Relaxed structures from a DFT study of an adlayer of atomic F on Mo/Si-terminated tetragonal MoSi2(110)

They can include metastable forms and reference structures, such as a clean host or a free molecule. Learned potentials proposed many of the starting structures, and made any amorphous part.

A slab (FMo28Si56), relaxed in rev-vdW-DF2 with the first 42 atoms held:
85
Lattice="12.0174 0 0 -6.0044 10.4182 0 0 0 22.5" pbc="T T F"
Si 10.746 0.245 6
Mo 8.155 0.744 6
Si 5.564 1.243 6
Si 3.021 1.733 6
Mo 0.43 2.232 6
Si 9.857 2.732 6
Si 7.314 3.222 6
Mo 4.723 3.721 6
Si 2.132 4.22 6
Si -0.411 4.71 6
Mo -3.002 5.209 6
Si 6.424 5.708 6
Si 3.881 6.198 6
Mo 1.29 6.697 6
Si -1.301 7.197 6
Si -3.844 7.686 6
Mo 5.583 8.186 6
Si 2.992 8.685 6
Si 0.449 9.175 6
Mo -2.142 9.674 6
Si -4.733 10.173 6
Mo 0 0 8.274
Si 9.426 0.499 8.274
Si 6.884 0.989 8.274
Mo 4.293 1.488 8.274
Si 1.702 1.988 8.274
Si -0.841 2.477 8.274
Mo 8.585 2.977 8.274
Si 5.994 3.476 8.274
Si 3.451 3.966 8.274
Mo 0.86 4.465 8.274
Si -1.731 4.964 8.274
Si 7.744 5.454 8.274
Mo 5.153 5.953 8.274
Si 2.562 6.452 8.274
Si 0.019 6.942 8.274
Mo -2.572 7.441 8.274
Si 6.854 7.941 8.274
Si 4.312 8.431 8.274
Mo 1.721 8.93 8.274
Si -0.871 9.429 8.274
Si -3.413 9.919 8.274
Mo 8.16 0.765 10.531
Mo 0.428 2.234 10.524
Mo 4.724 3.719 10.524
Mo 9.01 5.188 10.531
Mo 1.289 6.693 10.517
Mo 5.583 8.185 10.515
Mo -2.141 9.678 10.517
Si 10.746 0.243 10.559
Si 5.562 1.242 10.559
Si 3.019 1.733 10.574
Si 9.85 2.733 10.587
Si 7.32 3.22 10.586
Si 2.134 4.22 10.575
Si -0.41 4.711 10.559
Si 6.423 5.71 10.559
Si 3.88 6.197 10.569
Si -1.301 7.2 10.563
Si -3.844 7.691 10.562
Si 2.992 8.68 10.563
Si 0.449 9.171 10.563
Si -4.732 10.174 10.569
Mo 12.006 0.003 12.712
Mo 4.302 1.482 12.716
Mo 0.849 4.471 12.716
Mo 5.163 5.95 12.712
Mo -2.577 7.439 12.706
Mo 1.724 8.932 12.706
Si 9.416 0.442 12.808
Si 6.877 0.933 12.801
Si -0.794 2.472 12.806
Si 5.946 3.481 12.806
Si -1.725 5.019 12.801
Si 7.754 5.511 12.808
Si 2.543 6.447 12.827
Si 0.043 6.947 12.831
Si 6.834 7.952 12.831
Si 4.331 8.419 12.831
Si -0.895 9.424 12.831
Si -3.395 9.924 12.827
Si 1.679 1.992 12.854
Mo 8.585 2.976 12.913
Si 3.473 3.961 12.854
F 8.586 2.978 14.847

A slab (FMo28Si56), relaxed in rev-vdW-DF2 with the first 42 atoms held:
85
Lattice="12.0174 0 0 -6.0044 10.4182 0 0 0 22.5" pbc="T T F"
Si 10.746 0.245 6
Mo 8.155 0.744 6
Si 5.564 1.243 6
Si 3.021 1.733 6
Mo 0.43 2.232 6
Si 9.857 2.732 6
Si 7.314 3.222 6
Mo 4.723 3.721 6
Si 2.132 4.22 6
Si -0.411 4.71 6
Mo -3.002 5.209 6
Si 6.424 5.708 6
Si 3.881 6.198 6
Mo 1.29 6.697 6
Si -1.301 7.197 6
Si -3.844 7.686 6
Mo 5.583 8.186 6
Si 2.992 8.685 6
Si 0.449 9.175 6
Mo -2.142 9.674 6
Si -4.733 10.173 6
Mo 0 0 8.274
Si 9.426 0.499 8.274
Si 6.884 0.989 8.274
Mo 4.293 1.488 8.274
Si 1.702 1.988 8.274
Si -0.841 2.477 8.274
Mo 8.585 2.977 8.274
Si 5.994 3.476 8.274
Si 3.451 3.966 8.274
Mo 0.86 4.465 8.274
Si -1.731 4.964 8.274
Si 7.744 5.454 8.274
Mo 5.153 5.953 8.274
Si 2.562 6.452 8.274
Si 0.019 6.942 8.274
Mo -2.572 7.441 8.274
Si 6.854 7.941 8.274
Si 4.312 8.431 8.274
Mo 1.721 8.93 8.274
Si -0.871 9.429 8.274
Si -3.413 9.919 8.274
Mo 8.145 0.746 10.511
Mo 0.431 2.232 10.518
Mo 4.718 3.723 10.515
Mo -3.005 5.211 10.515
Mo 1.288 6.696 10.514
Mo 5.583 8.183 10.52
Mo -2.145 9.675 10.515
Si 10.735 0.246 10.6
Si 5.57 1.243 10.572
Si 3.021 1.733 10.571
Si 9.848 2.72 10.573
Si 7.313 3.222 10.566
Si 2.13 4.219 10.566
Si -0.415 4.707 10.563
Si 6.424 5.706 10.572
Si 3.878 6.2 10.565
Si -1.298 7.198 10.569
Si -3.845 7.688 10.57
Si 2.988 8.698 10.573
Si 0.45 9.175 10.567
Si -4.731 10.172 10.563
Mo 4.302 1.493 12.722
Mo 8.583 2.991 12.72
Mo 0.853 4.458 12.718
Mo 5.145 5.955 12.722
Mo -2.57 7.442 12.72
Mo 1.715 8.915 12.722
Mo -5.976 10.412 12.719
Si 6.955 0.977 12.832
Si 1.681 1.996 12.822
Si -0.842 2.448 12.797
Si 5.973 3.481 12.807
Si 3.471 3.961 12.817
Si -1.746 4.967 12.81
Si 7.771 5.457 12.826
Si 2.54 6.442 12.811
Si 0.043 6.937 12.82
Si 6.826 7.928 12.822
Si 4.322 8.463 12.796
Si -0.892 9.436 12.813
Si -3.382 9.92 12.824
Si 9.419 0.501 13.192
F 9.607 0.465 14.851

A slab (F3Mo28Si56), relaxed in rev-vdW-DF2 with the first 42 atoms held:
87
Lattice="12.0174 0 0 -6.0044 10.4182 0 0 0 22.5" pbc="T T F"
Si 10.746 0.245 6
Mo 8.155 0.744 6
Si 5.564 1.243 6
Si 3.021 1.733 6
Mo 0.43 2.232 6
Si 9.857 2.732 6
Si 7.314 3.222 6
Mo 4.723 3.721 6
Si 2.132 4.22 6
Si -0.411 4.71 6
Mo -3.002 5.209 6
Si 6.424 5.708 6
Si 3.881 6.198 6
Mo 1.29 6.697 6
Si -1.301 7.197 6
Si -3.844 7.686 6
Mo 5.583 8.186 6
Si 2.992 8.685 6
Si 0.449 9.175 6
Mo -2.142 9.674 6
Si -4.733 10.173 6
Mo 0 0 8.274
Si 9.426 0.499 8.274
Si 6.884 0.989 8.274
Mo 4.293 1.488 8.274
Si 1.702 1.988 8.274
Si -0.841 2.477 8.274
Mo 8.585 2.977 8.274
Si 5.994 3.476 8.274
Si 3.451 3.966 8.274
Mo 0.86 4.465 8.274
Si -1.731 4.964 8.274
Si 7.744 5.454 8.274
Mo 5.153 5.953 8.274
Si 2.562 6.452 8.274
Si 0.019 6.942 8.274
Mo -2.572 7.441 8.274
Si 6.854 7.941 8.274
Si 4.312 8.431 8.274
Mo 1.721 8.93 8.274
Si -0.871 9.429 8.274
Si -3.413 9.919 8.274
Si 10.739 0.256 10.544
Mo 8.158 0.744 10.53
Mo 0.444 2.227 10.488
Mo 4.732 3.72 10.527
Si -0.393 4.694 10.536
Si 6.414 5.724 10.539
Mo 1.289 6.697 10.519
Mo 5.572 8.193 10.497
Si 0.447 9.173 10.549
Mo -2.151 9.676 10.505
Si -4.728 10.169 10.548
Si 5.559 1.242 10.55
Si 3.021 1.735 10.562
Si 9.841 2.726 10.601
Si 7.315 3.213 10.621
Si 2.153 4.219 10.555
Mo -2.999 5.209 10.617
Si 3.872 6.201 10.562
Si -1.293 7.207 10.6
Si -3.838 7.69 10.575
Si 2.989 8.688 10.573
Mo 12.005 0.006 12.677
Mo 4.292 1.471 12.703
Si -0.754 2.452 12.732
Mo 0.898 4.435 12.687
Mo 5.152 5.984 12.693
Mo -2.58 7.482 12.75
Si 6.804 8.001 12.745
Mo 1.691 8.938 12.708
Si 6.851 0.98 12.756
Si 1.684 1.971 12.815
Mo 8.609 2.944 12.81
Si -1.534 5.024 12.844
Si 7.586 5.36 12.828
Si 2.524 6.449 12.84
Si 4.324 8.418 12.843
Si -0.912 9.416 12.784
Si -3.406 9.926 12.822
Si 9.461 0.339 12.943
Si 5.944 3.459 12.915
Si 3.515 3.974 12.857
Si 0.065 6.934 12.884
F -2.202 4.315 14.293
F 8.207 6.088 14.281
F 9.169 1.248 14.405

A slab (F3Mo28Si56), relaxed in rev-vdW-DF2 with the first 42 atoms held:
87
Lattice="12.0174 0 0 -6.0044 10.4182 0 0 0 22.5" pbc="T T F"
Si 10.746 0.245 6
Mo 8.155 0.744 6
Si 5.564 1.243 6
Si 3.021 1.733 6
Mo 0.43 2.232 6
Si 9.857 2.732 6
Si 7.314 3.222 6
Mo 4.723 3.721 6
Si 2.132 4.22 6
Si -0.411 4.71 6
Mo -3.002 5.209 6
Si 6.424 5.708 6
Si 3.881 6.198 6
Mo 1.29 6.697 6
Si -1.301 7.197 6
Si -3.844 7.686 6
Mo 5.583 8.186 6
Si 2.992 8.685 6
Si 0.449 9.175 6
Mo -2.142 9.674 6
Si -4.733 10.173 6
Mo 0 0 8.274
Si 9.426 0.499 8.274
Si 6.884 0.989 8.274
Mo 4.293 1.488 8.274
Si 1.702 1.988 8.274
Si -0.841 2.477 8.274
Mo 8.585 2.977 8.274
Si 5.994 3.476 8.274
Si 3.451 3.966 8.274
Mo 0.86 4.465 8.274
Si -1.731 4.964 8.274
Si 7.744 5.454 8.274
Mo 5.153 5.953 8.274
Si 2.562 6.452 8.274
Si 0.019 6.942 8.274
Mo -2.572 7.441 8.274
Si 6.854 7.941 8.274
Si 4.312 8.431 8.274
Mo 1.721 8.93 8.274
Si -0.871 9.429 8.274
Si -3.413 9.919 8.274
Mo 8.155 0.738 10.512
Mo 0.43 2.232 10.513
Mo 4.723 3.726 10.512
Mo -3.007 5.223 10.513
Mo 1.294 6.694 10.524
Mo 5.58 8.189 10.524
Mo -2.137 9.66 10.513
Si 10.739 0.248 10.556
Si 5.565 1.248 10.56
Si 3.024 1.722 10.566
Si 9.854 2.743 10.566
Si 7.313 3.217 10.56
Si 2.139 4.217 10.556
Si -0.424 4.71 10.592
Si 6.434 5.713 10.555
Si 3.884 6.2 10.575
Si -1.319 7.185 10.594
Si -3.826 7.698 10.593
Si 2.989 8.683 10.575
Si 0.44 9.17 10.555
Si -4.72 10.173 10.592
Mo 11.99 0.01 12.706
Mo 4.295 1.503 12.709
Mo 8.583 2.962 12.709
Mo 0.887 4.455 12.706
Mo 5.19 5.964 12.716
Mo 1.683 8.919 12.716
Si 9.394 0.469 12.815
Si 6.9 0.983 12.808
Si 1.69 1.965 12.783
Si -0.83 2.499 12.783
Si 5.978 3.482 12.808
Si 3.484 3.996 12.815
Si 7.783 5.393 12.782
Si 2.549 6.46 12.84
Si 0.028 6.897 12.772
Si 6.846 7.986 12.772
Si 4.324 8.423 12.84
Si -0.909 9.491 12.782
Mo -2.572 7.442 12.905
Si -1.703 4.869 13.217
Si -3.442 10.014 13.218
F -2.57 7.442 14.822
F -1.517 4.804 14.86
F -3.631 10.079 14.861

A slab (F3Mo28Si56), relaxed in rev-vdW-DF2 with the first 42 atoms held:
87
Lattice="12.0174 0 0 -6.0044 10.4182 0 0 0 22.5" pbc="T T F"
Si 10.746 0.245 6
Mo 8.155 0.744 6
Si 5.564 1.243 6
Si 3.021 1.733 6
Mo 0.43 2.232 6
Si 9.857 2.732 6
Si 7.314 3.222 6
Mo 4.723 3.721 6
Si 2.132 4.22 6
Si -0.411 4.71 6
Mo -3.002 5.209 6
Si 6.424 5.708 6
Si 3.881 6.198 6
Mo 1.29 6.697 6
Si -1.301 7.197 6
Si -3.844 7.686 6
Mo 5.583 8.186 6
Si 2.992 8.685 6
Si 0.449 9.175 6
Mo -2.142 9.674 6
Si -4.733 10.173 6
Mo 0 0 8.274
Si 9.426 0.499 8.274
Si 6.884 0.989 8.274
Mo 4.293 1.488 8.274
Si 1.702 1.988 8.274
Si -0.841 2.477 8.274
Mo 8.585 2.977 8.274
Si 5.994 3.476 8.274
Si 3.451 3.966 8.274
Mo 0.86 4.465 8.274
Si -1.731 4.964 8.274
Si 7.744 5.454 8.274
Mo 5.153 5.953 8.274
Si 2.562 6.452 8.274
Si 0.019 6.942 8.274
Mo -2.572 7.441 8.274
Si 6.854 7.941 8.274
Si 4.312 8.431 8.274
Mo 1.721 8.93 8.274
Si -0.871 9.429 8.274
Si -3.413 9.919 8.274
Mo 8.153 0.744 10.522
Mo 0.439 2.232 10.501
Mo 4.715 3.72 10.497
Mo -2.996 5.209 10.517
Mo 1.287 6.702 10.513
Mo 5.592 8.183 10.502
Mo -2.139 9.669 10.508
Si 10.756 0.243 10.579
Si 5.559 1.258 10.576
Si 3.013 1.733 10.565
Si 9.873 2.725 10.587
Si 7.3 3.225 10.591
Si 2.14 4.223 10.561
Si -0.404 4.696 10.575
Si 6.418 5.695 10.57
Si 3.887 6.207 10.57
Si -1.3 7.193 10.564
Si -3.853 7.684 10.567
Si 3.007 8.686 10.598
Si 0.445 9.181 10.558
Si -4.733 10.174 10.563
Mo 4.272 1.471 12.723
Mo 8.591 2.974 12.71
Mo 0.888 4.493 12.723
Mo 5.152 5.949 12.717
Mo -2.583 7.426 12.722
Mo 1.691 8.948 12.718
Mo -5.997 10.414 12.722
Si 9.437 0.484 12.78
Si 6.888 1.032 12.794
Si 1.647 2.01 12.798
Si 3.506 3.948 12.79
Si -1.73 4.937 12.791
Si 7.741 5.432 12.78
Si 2.57 6.494 12.773
Si 0.031 6.944 12.801
Si 6.8 7.946 12.801
Si -0.9 9.418 12.802
Si -3.401 9.901 12.791
Si -0.839 2.493 13.169
Si 5.987 3.462 13.198
Si 4.305 8.436 13.162
F -0.948 2.487 14.831
F 4.169 8.44 14.823
F 6.12 3.462 14.857

A slab (F7Mo28Si56), relaxed in rev-vdW-DF2 with the first 42 atoms held:
91
Lattice="12.0174 0 0 -6.0044 10.4182 0 0 0 22.5" pbc="T T F"
Si 10.746 0.245 6
Mo 8.155 0.744 6
Si 5.564 1.243 6
Si 3.021 1.733 6
Mo 0.43 2.232 6
Si 9.857 2.732 6
Si 7.314 3.222 6
Mo 4.723 3.721 6
Si 2.132 4.22 6
Si -0.411 4.71 6
Mo -3.002 5.209 6
Si 6.424 5.708 6
Si 3.881 6.198 6
Mo 1.29 6.697 6
Si -1.301 7.197 6
Si -3.844 7.686 6
Mo 5.583 8.186 6
Si 2.992 8.685 6
Si 0.449 9.175 6
Mo -2.142 9.674 6
Si -4.733 10.173 6
Mo 0 0 8.274
Si 9.426 0.499 8.274
Si 6.884 0.989 8.274
Mo 4.293 1.488 8.274
Si 1.702 1.988 8.274
Si -0.841 2.477 8.274
Mo 8.585 2.977 8.274
Si 5.994 3.476 8.274
Si 3.451 3.966 8.274
Mo 0.86 4.465 8.274
Si -1.731 4.964 8.274
Si 7.744 5.454 8.274
Mo 5.153 5.953 8.274
Si 2.562 6.452 8.274
Si 0.019 6.942 8.274
Mo -2.572 7.441 8.274
Si 6.854 7.941 8.274
Si 4.312 8.431 8.274
Mo 1.721 8.93 8.274
Si -0.871 9.429 8.274
Si -3.413 9.919 8.274
Si 10.755 0.258 10.528
Si 5.55 1.266 10.529
Mo 0.423 2.225 10.466
Mo 4.709 3.727 10.484
Si 2.143 4.198 10.55
Si -0.4 4.689 10.521
Si 6.404 5.706 10.549
Si 3.863 6.189 10.543
Mo 1.281 6.719 10.52
Mo 5.565 8.188 10.493
Si 0.457 9.177 10.54
Mo -2.147 9.678 10.528
Si -4.726 10.178 10.547
Mo 8.161 0.716 10.558
Si 3.003 1.745 10.602
Si 9.855 2.733 10.586
Si 7.303 3.226 10.631
Mo -3.004 5.22 10.608
Si -1.3 7.204 10.602
Si -3.833 7.688 10.593
Si 2.983 8.68 10.591
Si 6.825 1.176 12.688
Mo 4.335 1.48 12.711
Si -0.704 2.433 12.741
Mo 0.886 4.457 12.667
Mo 5.114 5.976 12.692
Si 6.787 7.951 12.725
Si -0.844 9.42 12.691
Mo 6.021 10.397 12.675
Mo 8.659 2.956 12.766
Si 3.501 3.93 12.798
Si -1.561 5.033 12.808
Si 7.538 5.304 12.827
Si 2.535 6.417 12.794
Mo -2.581 7.475 12.785
Si 4.356 8.415 12.802
Si 9.532 0.416 12.863
Si 0.058 6.907 12.851
Mo 1.699 8.917 12.897
Si -3.462 10.122 12.907
Si 1.71 2.03 13.275
Si 5.942 3.49 13.377
F 8.234 6.101 14.224
F 9.113 1.227 14.331
F -2.201 4.325 14.258
F -3.104 9.129 14.318
F 1.804 9.066 14.814
F 1.883 2.011 14.921
F 6.005 3.421 15.019

A slab (F7Mo28Si56), relaxed in rev-vdW-DF2 with the first 42 atoms held:
91
Lattice="12.0174 0 0 -6.0044 10.4182 0 0 0 22.5" pbc="T T F"
Si 10.746 0.245 6
Mo 8.155 0.744 6
Si 5.564 1.243 6
Si 3.021 1.733 6
Mo 0.43 2.232 6
Si 9.857 2.732 6
Si 7.314 3.222 6
Mo 4.723 3.721 6
Si 2.132 4.22 6
Si -0.411 4.71 6
Mo -3.002 5.209 6
Si 6.424 5.708 6
Si 3.881 6.198 6
Mo 1.29 6.697 6
Si -1.301 7.197 6
Si -3.844 7.686 6
Mo 5.583 8.186 6
Si 2.992 8.685 6
Si 0.449 9.175 6
Mo -2.142 9.674 6
Si -4.733 10.173 6
Mo 0 0 8.274
Si 9.426 0.499 8.274
Si 6.884 0.989 8.274
Mo 4.293 1.488 8.274
Si 1.702 1.988 8.274
Si -0.841 2.477 8.274
Mo 8.585 2.977 8.274
Si 5.994 3.476 8.274
Si 3.451 3.966 8.274
Mo 0.86 4.465 8.274
Si -1.731 4.964 8.274
Si 7.744 5.454 8.274
Mo 5.153 5.953 8.274
Si 2.562 6.452 8.274
Si 0.019 6.942 8.274
Mo -2.572 7.441 8.274
Si 6.854 7.941 8.274
Si 4.312 8.431 8.274
Mo 1.721 8.93 8.274
Si -0.871 9.429 8.274
Si -3.413 9.919 8.274
Si 10.741 0.26 10.536
Mo 8.162 0.742 10.521
Si 5.558 1.26 10.543
Mo 0.424 2.23 10.462
Mo 4.712 3.723 10.494
Si -0.396 4.694 10.525
Si 6.407 5.705 10.537
Mo 1.272 6.707 10.493
Mo 5.567 8.186 10.488
Si 0.452 9.179 10.533
Mo -2.159 9.674 10.526
Si -4.733 10.176 10.544
Si 3 1.745 10.596
Si 9.854 2.729 10.599
Si 7.304 3.21 10.648
Si 2.143 4.218 10.56
Mo -3.005 5.215 10.605
Si 3.846 6.193 10.58
Si -1.294 7.206 10.608
Si -3.836 7.687 10.601
Si 2.988 8.672 10.57
Si 6.86 1.034 12.724
Mo 4.325 1.477 12.704
Si -0.684 2.437 12.727
Mo 0.887 4.456 12.683
Mo 5.146 5.958 12.689
Si 6.75 7.966 12.723
Mo 1.705 8.951 12.702
Si -0.834 9.422 12.714
Mo 6.007 10.404 12.672
Mo 8.66 2.943 12.804
Si 3.499 3.959 12.786
Si -1.551 5.063 12.793
Si 7.561 5.286 12.802
Si 0.121 6.936 12.844
Mo -2.575 7.465 12.807
Si 4.299 8.392 12.803
Si 9.473 0.329 12.91
Si -3.464 10.114 12.884
Si 2.548 6.437 13.177
Si 1.707 2.018 13.252
Si 5.906 3.468 13.29
F -2.179 4.325 14.248
F 8.238 6.107 14.209
F 9.171 1.291 14.346
F -3.13 9.117 14.305
F 2.762 6.419 14.826
F 1.893 2.007 14.899
F 6.087 3.381 14.93

A slab (F7Mo28Si56), relaxed in rev-vdW-DF2 with the first 42 atoms held:
91
Lattice="12.0174 0 0 -6.0044 10.4182 0 0 0 22.5" pbc="T T F"
Si 10.746 0.245 6
Mo 8.155 0.744 6
Si 5.564 1.243 6
Si 3.021 1.733 6
Mo 0.43 2.232 6
Si 9.857 2.732 6
Si 7.314 3.222 6
Mo 4.723 3.721 6
Si 2.132 4.22 6
Si -0.411 4.71 6
Mo -3.002 5.209 6
Si 6.424 5.708 6
Si 3.881 6.198 6
Mo 1.29 6.697 6
Si -1.301 7.197 6
Si -3.844 7.686 6
Mo 5.583 8.186 6
Si 2.992 8.685 6
Si 0.449 9.175 6
Mo -2.142 9.674 6
Si -4.733 10.173 6
Mo 0 0 8.274
Si 9.426 0.499 8.274
Si 6.884 0.989 8.274
Mo 4.293 1.488 8.274
Si 1.702 1.988 8.274
Si -0.841 2.477 8.274
Mo 8.585 2.977 8.274
Si 5.994 3.476 8.274
Si 3.451 3.966 8.274
Mo 0.86 4.465 8.274
Si -1.731 4.964 8.274
Si 7.744 5.454 8.274
Mo 5.153 5.953 8.274
Si 2.562 6.452 8.274
Si 0.019 6.942 8.274
Mo -2.572 7.441 8.274
Si 6.854 7.941 8.274
Si 4.312 8.431 8.274
Mo 1.721 8.93 8.274
Si -0.871 9.429 8.274
Si -3.413 9.919 8.274
Si 10.747 0.253 10.542
Mo 8.161 0.718 10.524
Si 5.56 1.255 10.537
Mo 0.448 2.219 10.483
Mo 4.711 3.725 10.521
Si 2.152 4.226 10.537
Si -0.39 4.705 10.534
Mo 1.297 6.708 10.478
Mo 5.569 8.194 10.501
Mo -2.147 9.678 10.505
Si 3.028 1.737 10.565
Si 9.855 2.726 10.568
Si 7.303 3.217 10.624
Mo 9.011 5.206 10.62
Si 6.39 5.713 10.583
Si 3.87 6.197 10.568
Si -1.284 7.198 10.62
Si -3.842 7.683 10.56
Si 2.98 8.685 10.576
Si 0.443 9.157 10.568
Si -4.719 10.165 10.55
Si 6.86 1.033 12.682
Mo 4.324 1.452 12.704
Si -0.749 2.434 12.715
Mo 8.663 2.933 12.745
Mo 0.906 4.428 12.673
Si 2.424 6.471 12.743
Mo -2.623 7.463 12.733
Si 6.814 7.963 12.744
Si -0.936 9.328 12.748
Mo -5.998 10.409 12.677
Si 1.715 1.955 12.806
Si -1.525 5.064 12.803
Si 7.517 5.288 12.844
Mo 5.096 6.026 12.752
Si 4.327 8.43 12.789
Si -3.4 9.918 12.831
Si 9.496 0.407 12.927
Si 3.44 3.849 12.893
Mo 1.682 8.954 12.857
Si 6.136 3.294 13.364
Si 0.034 6.885 13.383
F -2.212 4.286 14.209
F 8.205 6.05 14.245
F 9.142 1.249 14.391
F 3.964 4.658 14.352
F 1.737 9.051 14.794
F 6.166 3.335 15.002
F -0.162 6.847 15.009

A slab (F7Mo28Si56), relaxed in rev-vdW-DF2 with the first 42 atoms held:
91
Lattice="12.0174 0 0 -6.0044 10.4182 0 0 0 22.5" pbc="T T F"
Si 10.746 0.245 6
Mo 8.155 0.744 6
Si 5.564 1.243 6
Si 3.021 1.733 6
Mo 0.43 2.232 6
Si 9.857 2.732 6
Si 7.314 3.222 6
Mo 4.723 3.721 6
Si 2.132 4.22 6
Si -0.411 4.71 6
Mo -3.002 5.209 6
Si 6.424 5.708 6
Si 3.881 6.198 6
Mo 1.29 6.697 6
Si -1.301 7.197 6
Si -3.844 7.686 6
Mo 5.583 8.186 6
Si 2.992 8.685 6
Si 0.449 9.175 6
Mo -2.142 9.674 6
Si -4.733 10.173 6
Mo 0 0 8.274
Si 9.426 0.499 8.274
Si 6.884 0.989 8.274
Mo 4.293 1.488 8.274
Si 1.702 1.988 8.274
Si -0.841 2.477 8.274
Mo 8.585 2.977 8.274
Si 5.994 3.476 8.274
Si 3.451 3.966 8.274
Mo 0.86 4.465 8.274
Si -1.731 4.964 8.274
Si 7.744 5.454 8.274
Mo 5.153 5.953 8.274
Si 2.562 6.452 8.274
Si 0.019 6.942 8.274
Mo -2.572 7.441 8.274
Si 6.854 7.941 8.274
Si 4.312 8.431 8.274
Mo 1.721 8.93 8.274
Si -0.871 9.429 8.274
Si -3.413 9.919 8.274
Si 10.746 0.245 10.544
Mo 8.166 0.751 10.526
Si 5.559 1.245 10.534
Mo 0.427 2.231 10.46
Mo 4.727 3.721 10.512
Si -0.401 4.695 10.522
Si 6.408 5.726 10.523
Mo 1.273 6.7 10.495
Mo 5.588 8.189 10.462
Si 0.459 9.172 10.536
Mo -2.155 9.671 10.529
Si -4.73 10.172 10.548
Si 2.998 1.74 10.593
Si 9.854 2.726 10.609
Si 7.313 3.214 10.608
Si 2.141 4.222 10.558
Mo 9.011 5.21 10.602
Si 3.851 6.22 10.591
Si -1.298 7.205 10.605
Si -3.837 7.693 10.607
Si 3.008 8.666 10.61
Mo 0.005 0.005 12.683
Si 6.859 0.984 12.726
Mo 4.332 1.483 12.697
Si -0.673 2.44 12.721
Mo 0.871 4.447 12.676
Mo 5.147 5.964 12.684
Si 6.693 7.979 12.715
Mo 1.687 8.941 12.709
Si -0.843 9.434 12.728
Mo 8.592 2.955 12.815
Si 3.455 3.967 12.78
Si -1.563 5.057 12.796
Si 7.581 5.362 12.802
Si 0.103 6.935 12.825
Mo -2.575 7.462 12.819
Si 9.484 0.289 12.871
Si 5.932 3.482 12.853
Si -3.458 10.13 12.894
Si 2.552 6.438 13.197
Si 1.719 2.029 13.293
Si 4.3 8.398 13.309
F -2.212 4.297 14.241
F 8.233 6.121 14.244
F 9.17 1.316 14.282
F -3.154 9.094 14.298
F 2.564 6.25 14.848
F 1.842 2.008 14.942
F 4.314 8.571 14.953

A slab (F10Mo28Si56), relaxed in rev-vdW-DF2 with the first 42 atoms held:
94
Lattice="12.0174 0 0 -6.0044 10.4182 0 0 0 22.5" pbc="T T F"
Si 10.746 0.245 6
Mo 8.155 0.744 6
Si 5.564 1.243 6
Si 3.021 1.733 6
Mo 0.43 2.232 6
Si 9.857 2.732 6
Si 7.314 3.222 6
Mo 4.723 3.721 6
Si 2.132 4.22 6
Si -0.411 4.71 6
Mo -3.002 5.209 6
Si 6.424 5.708 6
Si 3.881 6.198 6
Mo 1.29 6.697 6
Si -1.301 7.197 6
Si -3.844 7.686 6
Mo 5.583 8.186 6
Si 2.992 8.685 6
Si 0.449 9.175 6
Mo -2.142 9.674 6
Si -4.733 10.173 6
Mo 0 0 8.274
Si 9.426 0.499 8.274
Si 6.884 0.989 8.274
Mo 4.293 1.488 8.274
Si 1.702 1.988 8.274
Si -0.841 2.477 8.274
Mo 8.585 2.977 8.274
Si 5.994 3.476 8.274
Si 3.451 3.966 8.274
Mo 0.86 4.465 8.274
Si -1.731 4.964 8.274
Si 7.744 5.454 8.274
Mo 5.153 5.953 8.274
Si 2.562 6.452 8.274
Si 0.019 6.942 8.274
Mo -2.572 7.441 8.274
Si 6.854 7.941 8.274
Si 4.312 8.431 8.274
Mo 1.721 8.93 8.274
Si -0.871 9.429 8.274
Si -3.413 9.919 8.274
Si 5.543 1.246 10.511
Mo 0.431 2.219 10.477
Mo 4.714 3.717 10.474
Si 2.147 4.213 10.541
Si -0.388 4.71 10.536
Si 6.401 5.713 10.54
Si 3.866 6.204 10.537
Mo 1.302 6.706 10.475
Mo 5.582 8.201 10.48
Si 0.459 9.151 10.546
Mo -2.15 9.678 10.527
Si 10.757 0.241 10.557
Mo 8.167 0.72 10.566
Si 3.006 1.746 10.599
Si 9.863 2.736 10.58
Si 7.301 3.234 10.62
Mo -3.003 5.212 10.6
Si -1.285 7.197 10.633
Si -3.84 7.684 10.571
Si 3 8.673 10.623
Si -4.731 10.175 10.564
Si 6.811 1.256 12.633
Mo 4.343 1.474 12.71
Si -0.698 2.474 12.716
Mo 0.903 4.474 12.683
Mo 5.098 5.957 12.683
Si 2.491 6.519 12.743
Si 6.755 7.938 12.691
Si -0.857 9.305 12.673
Mo 0.016 0.002 12.814
Mo 8.656 2.97 12.758
Si 3.498 3.916 12.753
Si -1.537 5.124 12.78
Si 7.536 5.308 12.802
Mo -2.649 7.469 12.763
Si 9.511 0.361 12.854
Mo 1.657 8.943 12.857
Si -3.438 10.077 12.877
Si 1.761 2.068 13.207
Si 4.307 8.362 13.209
Si 5.921 3.513 13.376
Si 0.03 6.922 13.401
F -2.206 4.325 14.187
F 8.215 6.092 14.206
F 9.072 1.256 14.271
F -3.086 9.156 14.316
F 0.043 0.001 14.75
F 2.001 2.095 14.835
F 4.265 8.192 14.833
F 1.624 9.247 14.752
F 6.023 3.459 15.009
F -0.143 6.86 15.023
